Relaxed structures: I4/mmm HfH2(112) on P6422 TaSi2(10-10)

2 cells of HfH2(112) on 1 of TaSi2(10-10), with [1-10] along [1-210]; the film is strained by +0.7% and −2.3% in the plane and +1.5% along its normal. The learned potential PET-MAD placed the film on the substrate, for up to three pairs of terminations. DFT then relaxed up to 6 Å on each side of the interface, with the rest of the substrate held and the rest of the film rigid, and the same atoms of each slab alone.

The interface (28 H, 14 Hf, 18 Si and 9 Ta atoms), relaxed in r2SCAN+rVV10:
69
Lattice="4.7672 0 0 0 6.5525 0 0 0 35.84" pbc="T T F"
Si 1.373 2.404 6.554
Si 3.402 6.343 6.558
Si 4.767 4.369 6.981
Ta 1.132 0.007 7.708
Ta 3.637 2.18 7.712
Si 2.384 4.37 8.333
Si 3.498 0.018 9.139
Si 1.273 2.169 9.138
Ta 4.765 4.369 9.757
Si 3.529 2.205 10.413
Si 1.238 6.534 10.41
Si 2.382 4.369 11.027
Ta 3.575 0 11.791
Ta 1.192 2.184 11.791
Si 4.761 4.364 12.54
Si 1.145 0 13.204
Si 3.636 2.175 13.222
Ta 2.379 4.352 13.838
Si 3.639 6.543 14.516
Si 1.13 2.181 14.552
Si 4.765 4.35 15.135
Ta 1.214 6.487 15.906
Ta 3.57 2.231 15.973
Si 2.361 4.367 16.843
Si 3.71 6.492 17.092
Si 1.117 2.094 17.266
Ta 4.735 4.362 17.946
Hf 2.23 6.452 19.185
H 3.47 1.451 19.446
Hf 2.313 3.063 19.382
H 3.506 4.75 19.439
H 1.087 1.474 19.547
H 1.095 4.747 19.463
H 3.424 6.433 21.03
Hf 4.654 1.498 21.095
H 1.111 3.177 21.119
H 3.454 3.171 21.129
Hf 4.662 4.799 21.071
H 1.087 6.435 21.075
H 1.077 4.919 22.735
H 3.463 4.923 22.731
Hf 2.266 6.543 22.738
H 1.07 1.653 22.751
H 3.46 1.65 22.756
Hf 2.274 3.272 22.776
H 1.078 0.201 24.405
H 3.454 0.201 24.405
Hf 4.649 1.839 24.405
H 1.078 3.477 24.405
H 3.454 3.477 24.405
Hf 4.649 5.115 24.405
Hf 2.267 0.373 26.006
H 1.046 2.007 26.044
H 3.488 2.007 26.045
Hf 2.267 3.649 26.006
H 1.046 5.283 26.044
H 3.488 5.284 26.045
H 3.519 0.549 27.609
H 1.022 0.551 27.613
H 1.022 3.828 27.613
H 3.519 3.825 27.609
Hf 4.653 2.179 27.757
Hf 4.653 5.455 27.757
Hf 2.272 0.769 29.058
Hf 2.272 4.046 29.058
H 1.089 2.372 29.445
H 1.089 5.648 29.445
H 3.459 2.368 29.454
H 3.459 5.645 29.454

The strained slab of I4/mmm HfH2(112) alone (28 H and 14 Hf atoms), relaxed in r2SCAN+rVV10:
42
Lattice="4.7672 0 0 0 6.5525 0 0 0 24" pbc="T T F"
H 1.12 1.185 6.961
H 3.441 1.185 6.96
H 1.12 4.462 6.961
H 3.441 4.462 6.96
Hf 2.28 2.803 7.29
Hf 2.28 6.079 7.29
Hf 4.664 1.312 8.63
Hf 4.664 4.588 8.63
H 1.069 2.952 8.764
H 3.491 2.952 8.764
H 1.069 6.228 8.764
H 3.491 6.229 8.764
H 1.053 1.516 10.347
H 3.506 1.515 10.347
H 1.053 4.792 10.347
H 3.506 4.792 10.347
Hf 2.28 3.166 10.371
Hf 2.28 6.442 10.371
H 1.091 0.069 12.002
H 3.467 0.07 12.002
Hf 4.663 1.707 12.002
H 1.091 3.345 12.002
H 3.467 3.346 12.002
Hf 4.663 4.983 12.002
Hf 2.28 0.241 13.603
H 1.06 1.876 13.641
H 3.501 1.876 13.642
Hf 2.28 3.518 13.603
H 1.06 5.152 13.641
H 3.501 5.152 13.642
H 1.035 0.42 15.209
H 3.532 0.417 15.206
H 1.035 3.696 15.209
H 3.532 3.694 15.206
Hf 4.666 2.047 15.354
Hf 4.666 5.323 15.354
Hf 2.285 0.638 16.655
Hf 2.285 3.914 16.655
H 1.103 2.24 17.041
H 1.103 5.516 17.041
H 3.472 2.237 17.051
H 3.472 5.513 17.051

The interface (28 H, 14 Hf, 18 Si and 9 Ta atoms), relaxed in r2SCAN+rVV10:
69
Lattice="4.7672 0 0 0 6.5525 0 0 0 36" pbc="T T F"
Ta 2.384 4.369 6.547
Si 3.484 0.061 6.855
Si 1.293 2.124 6.859
Si 0.001 4.371 7.499
Ta 3.566 2.202 8.313
Ta 1.2 6.541 8.307
Si 2.384 4.37 9.135
Si 1.231 2.187 9.682
Si 3.538 6.548 9.677
Ta 0 4.366 10.389
Si 1.251 0.004 11.01
Si 3.516 2.18 11.014
Si 2.384 4.368 11.657
Ta 3.575 0 12.411
Ta 1.192 2.184 12.411
Si 0.001 4.369 13.173
Si 3.638 2.191 13.831
Si 1.131 6.547 13.831
Ta 2.386 4.369 14.503
Si 1.131 2.194 15.116
Si 3.639 6.547 15.115
Si 0.003 4.371 15.747
Ta 3.571 2.216 16.525
Ta 1.201 6.525 16.523
Si 2.388 4.372 17.513
Si 1.185 2.285 17.629
Si 3.59 6.458 17.625
Hf 0.006 4.377 19.053
Hf 4.766 1.097 19.588
H 1.178 2.737 19.621
H 3.615 2.768 19.604
H 1.162 6.005 19.607
H 3.587 6.038 19.615
Hf 2.392 2.794 21.184
H 1.164 4.419 21.161
H 3.618 4.425 21.162
Hf 2.385 6.026 21.191
H 1.21 1.145 21.276
H 3.573 1.162 21.277
Hf 0.008 1.22 22.913
H 1.207 2.879 22.873
H 3.578 2.88 22.876
Hf 0.01 4.502 22.861
H 1.211 6.16 22.885
H 3.578 6.158 22.876
H 1.201 1.407 24.548
H 3.592 1.406 24.548
Hf 2.397 3.044 24.548
H 1.201 4.683 24.548
H 3.592 4.683 24.548
Hf 2.397 6.321 24.548
Hf 0.014 1.579 26.149
Hf 0.014 4.855 26.149
H 1.235 3.213 26.188
H 3.561 3.213 26.187
H 1.235 6.489 26.188
H 3.561 6.489 26.187
H 1.266 1.755 27.753
H 3.537 1.757 27.756
H 1.266 5.031 27.753
H 3.537 5.033 27.756
Hf 2.4 0.108 27.901
Hf 2.4 3.384 27.901
Hf 0.019 1.975 29.202
Hf 0.019 5.251 29.202
H 1.206 0.298 29.597
H 3.604 0.301 29.588
H 1.206 3.574 29.597
H 3.604 3.578 29.588
